Relaxed crystal structures

MnOs2O6 (P-31m), relaxed in r2SCAN+U:
{"group": "P-31m", "cell": {"a": 5.115, "c": 4.475}, "sites": [["Mn", "1a", 0, 0, 0], ["Os", "2d", "1/3", "2/3", 0.5], ["O", "6k", 0.349, 0, 0.265]]}

CaMn3Tc4O12 (Im-3), relaxed in r2SCAN+U:
{"group": "Im-3", "cell": {"a": 7.635}, "sites": [["Ca", "2a", 0, 0, 0], ["Mn", "6b", 0, 0.5, 0.5], ["Tc", "8c", 0.25, 0.25, 0.25], ["O", "24g", 0, 0.1872, 0.2989]]}

CaCuMn2Tc4O12 (Immm), relaxed in r2SCAN+U:
{"group": "Immm", "cell": {"a": 7.605, "b": 7.607, "c": 7.545}, "sites": [["Ca", "2a", 0, 0, 0], ["Mn", "2b", 0, 0.5, 0.5], ["Cu", "2c", 0.5, 0.5, 0], ["Mn", "2d", 0.5, 0, 0.5], ["Tc", "8k", 0.25, 0.25, 0.25], ["O", "8l", 0, 0.1808, 0.3113], ["O", "8m", 0.3039, 0, 0.1926], ["O", "8n", 0.1778, 0.2881, 0]]}

MnFeSc2O6 (P31m), relaxed in r2SCAN+U:
{"group": "P31m", "cell": {"a": 5.802, "c": 11.377}, "sites": [["Sc", "1a", 0, 0, 0.271], ["Sc", "2b", "1/3", "2/3", 0.2258], ["Sc", "1a", 0, 0, 0.7753], ["Sc", "2b", "1/3", "2/3", 0.7342], ["Mn", "3c", 0.3323, 0, -0.0008], ["Fe", "3c", 0.6655, 0, 0.4975], ["O", "3c", 0.3005, 0, 0.1644], ["O", "3c", 0.6368, 0, 0.3281], ["O", "3c", 0.6943, 0, 0.6698], ["O", "3c", 0.3661, 0, 0.8349], ["O", "1a", 0, 0, 0.4702], ["O", "2b", "1/3", "2/3", 0.5207], ["O", "1a", 0, 0, 0.9666], ["O", "2b", "1/3", "2/3", 0.0252]]}

MnFeZr2O5N (P31m), relaxed in r2SCAN+U:
{"group": "P31m", "cell": {"a": 5.864, "c": 11.991}, "sites": [["Zr", "1a", 0, 0, 0.274], ["Zr", "2b", "1/3", "2/3", 0.2091], ["Zr", "1a", 0, 0, 0.7836], ["Zr", "2b", "1/3", "2/3", 0.7201], ["Fe", "3c", 0.3348, 0, -0.0074], ["Mn", "3c", 0.6619, 0, 0.4901], ["O", "3c", 0.2917, 0, 0.1677], ["O", "3c", 0.6286, 0, 0.3106], ["O", "3c", 0.7045, 0, 0.6778], ["O", "3c", 0.3726, 0, 0.8213], ["O", "1a", 0, 0, 0.4468], ["O", "2b", "1/3", "2/3", 0.5423], ["N", "1a", 0, 0, 0.9609], ["N", "2b", "1/3", "2/3", 0.0261]]}

MgMnZr2O5N (P31m), relaxed in r2SCAN+U:
{"group": "P31m", "cell": {"a": 5.933, "c": 11.337}, "sites": [["Zr", "1a", 0, 0, 0.279], ["Zr", "2b", "1/3", "2/3", 0.2131], ["Zr", "1a", 0, 0, 0.7845], ["Zr", "2b", "1/3", "2/3", 0.7223], ["Mn", "3c", 0.3322, 0, -0.0022], ["Mg", "3c", 0.6642, 0, 0.4962], ["O", "3c", 0.2912, 0, 0.167], ["O", "3c", 0.6343, 0, 0.3174], ["O", "3c", 0.6987, 0, 0.6772], ["O", "3c", 0.3719, 0, 0.8272], ["O", "1a", 0, 0, 0.4606], ["O", "2b", "1/3", "2/3", 0.5358], ["N", "1a", 0, 0, 0.9631], ["N", "2b", "1/3", "2/3", 0.0295]]}

MnAlZr2O5N (P31m), relaxed in r2SCAN+U:
{"group": "P31m", "cell": {"a": 5.857, "c": 11.952}, "sites": [["Zr", "1a", 0, 0, 0.283], ["Zr", "2b", "1/3", "2/3", 0.2112], ["Zr", "1a", 0, 0, 0.7692], ["Zr", "2b", "1/3", "2/3", 0.7016], ["Mn", "3c", 0.3308, 0, -0.0062], ["Al", "3c", 0.6637, 0, 0.4852], ["O", "3c", 0.2903, 0, 0.1897], ["O", "3c", 0.6354, 0, 0.338], ["O", "3c", 0.6971, 0, 0.6368], ["O", "3c", 0.3751, 0, 0.7854], ["O", "1a", 0, 0, 0.4668], ["O", "2b", "1/3", "2/3", 0.5097], ["N", "1a", 0, 0, 0.931], ["N", "2b", "1/3", "2/3", 0.0431]]}

MnFeIn2O6 (P31m), relaxed in r2SCAN+U:
{"group": "P31m", "cell": {"a": 5.841, "c": 11.889}, "sites": [["In", "1a", 0, 0, 0.263], ["In", "2b", "1/3", "2/3", 0.2509], ["In", "1a", 0, 0, 0.7733], ["In", "2b", "1/3", "2/3", 0.7601], ["Mn", "3c", 0.3338, 0, 0.0097], ["Fe", "3c", 0.6667, 0, 0.5097], ["O", "3c", 0.3249, 0, 0.1707], ["O", "3c", 0.6601, 0, 0.3416], ["O", "3c", 0.6736, 0, 0.6779], ["O", "3c", 0.3427, 0, 0.8487], ["O", "1a", 0, 0, 0.5035], ["O", "2b", "1/3", "2/3", 0.5129], ["O", "1a", 0, 0, 0.9984], ["O", "2b", "1/3", "2/3", 0.0154]]}
